Relaxed structures from a DFT study of the reaction SnCl2(g) → SnCl2* (addition to dangling bonds; the Sn atom bridges the two sites) at neighbouring atoms of two dimers in one row (bare Si and bare Si) on clean Si(001)-2×1

They can include metastable forms, forms that only their symmetry keeps from distorting, and reference structures, such as a clean host or a free molecule. Many lattices were held, and may come from another functional. Learned potentials proposed many of the starting structures, and made any amorphous part.

A slab (2 Cl, 32 H, 112 Si and 1 Sn atoms), relaxed in r2SCAN+rVV10 with the first 64 atoms held:
147
Lattice="15.3748 0 0 0 15.3748 0 0 0 27.5" pbc="T T F"
H 1.922 0.789 6
H 5.766 0.789 6
H 9.609 0.789 6
H 13.453 0.789 6
H 1.922 3.055 6
H 5.766 3.055 6
H 9.609 3.055 6
H 13.453 3.055 6
H 1.922 4.633 6
H 5.766 4.633 6
H 9.609 4.633 6
H 13.453 4.633 6
H 1.922 6.899 6
H 5.766 6.899 6
H 9.609 6.899 6
H 13.453 6.899 6
H 1.922 8.476 6
H 5.766 8.476 6
H 9.609 8.476 6
H 13.453 8.476 6
H 1.922 10.742 6
H 5.766 10.742 6
H 9.609 10.742 6
H 13.453 10.742 6
H 1.922 12.32 6
H 5.766 12.32 6
H 9.609 12.32 6
H 13.453 12.32 6
H 1.922 14.586 6
H 5.766 14.586 6
H 9.609 14.586 6
H 13.453 14.586 6
Si 1.922 1.922 6.968
Si 5.766 1.922 6.968
Si 9.609 1.922 6.968
Si 13.453 1.922 6.968
Si 1.922 5.766 6.968
Si 5.766 5.766 6.968
Si 9.609 5.766 6.968
Si 13.453 5.766 6.968
Si 1.922 9.609 6.968
Si 5.766 9.609 6.968
Si 9.609 9.609 6.968
Si 13.453 9.609 6.968
Si 1.922 13.453 6.968
Si 5.766 13.453 6.968
Si 9.609 13.453 6.968
Si 13.453 13.453 6.968
Si 0 1.922 8.327
Si 3.844 1.922 8.327
Si 7.687 1.922 8.327
Si 11.531 1.922 8.327
Si 0 5.766 8.327
Si 3.844 5.766 8.327
Si 7.687 5.766 8.327
Si 11.531 5.766 8.327
Si 0 9.609 8.327
Si 3.844 9.609 8.327
Si 7.687 9.609 8.327
Si 11.531 9.609 8.327
Si 0 13.453 8.327
Si 3.844 13.453 8.327
Si 7.687 13.453 8.327
Si 11.531 13.453 8.327
Si 3.856 0.004 9.681
Si 3.912 3.848 9.687
Si 7.669 3.848 9.688
Si 15.36 3.841 9.681
Si 11.579 3.852 9.695
Si 3.853 7.68 9.676
Si 7.626 7.683 9.674
Si 11.556 7.679 9.675
Si 15.319 7.683 9.671
Si 3.901 11.536 9.672
Si 7.672 11.537 9.683
Si 11.593 11.536 9.681
Si 15.361 11.537 9.679
Si 7.638 15.368 9.696
Si 11.544 15.369 9.694
Si 15.305 15.372 9.685
Si 1.887 0.002 10.938
Si 1.953 3.843 10.937
Si 1.891 7.685 10.936
Si 9.585 7.661 10.918
Si 1.952 11.533 10.935
Si 9.639 11.547 10.941
Si 9.618 3.862 10.971
Si 9.592 15.347 10.981
Si 5.733 0.017 11.132
Si 13.484 3.833 11.133
Si 5.73 7.673 11.117
Si 13.441 7.674 11.12
Si 5.782 11.549 11.12
Si 13.487 11.542 11.128
Si 5.801 3.859 11.153
Si 13.418 15.363 11.153
Si 9.647 9.591 12.184
Si 1.921 1.923 12.265
Si 9.61 1.921 12.267
Si 1.924 5.765 12.264
Si 9.613 5.794 12.316
Si 1.923 9.609 12.259
Si 9.605 13.42 12.345
Si 1.915 13.453 12.261
Si 13.47 5.751 12.531
Si 5.72 9.603 12.478
Si 13.494 9.609 12.494
Si 5.741 13.474 12.533
Si 5.766 1.936 12.551
Si 13.452 1.915 12.551
Si 5.775 5.787 12.576
Si 13.442 13.44 12.576
Si 7.783 9.632 13.6
Si 11.458 9.615 13.662
Si 0.107 1.816 13.802
Si 7.8 1.863 13.796
Si 3.737 2.035 13.801
Si 11.419 2.004 13.796
Si 3.736 5.662 13.802
Si 11.446 5.664 13.772
Si 0.109 5.874 13.798
Si 0.111 9.501 13.792
Si 3.737 9.722 13.791
Si 3.728 13.348 13.794
Si 0.107 13.559 13.804
Si 7.75 13.602 13.794
Si 7.788 5.893 13.9
Si 11.437 13.335 13.906
Si 2.858 0.005 14.534
Si 0.988 3.846 14.534
Si 2.851 7.694 14.523
Si 0.992 11.53 14.53
Si 8.732 3.867 14.556
Si 10.511 15.365 14.565
Si 10.955 7.673 14.846
Si 8.303 11.56 14.767
Si 8.573 7.897 14.983
Si 10.722 11.364 15.057
Si 8.289 0.035 15.231
Si 10.948 3.845 15.227
Si 0.635 0.001 15.256
Si 3.213 3.847 15.258
Si 0.631 7.691 15.255
Si 3.217 11.533 15.254
Cl 11.723 7.741 16.787
Sn 8.995 10.106 16.84
Cl 9.013 10.575 19.162
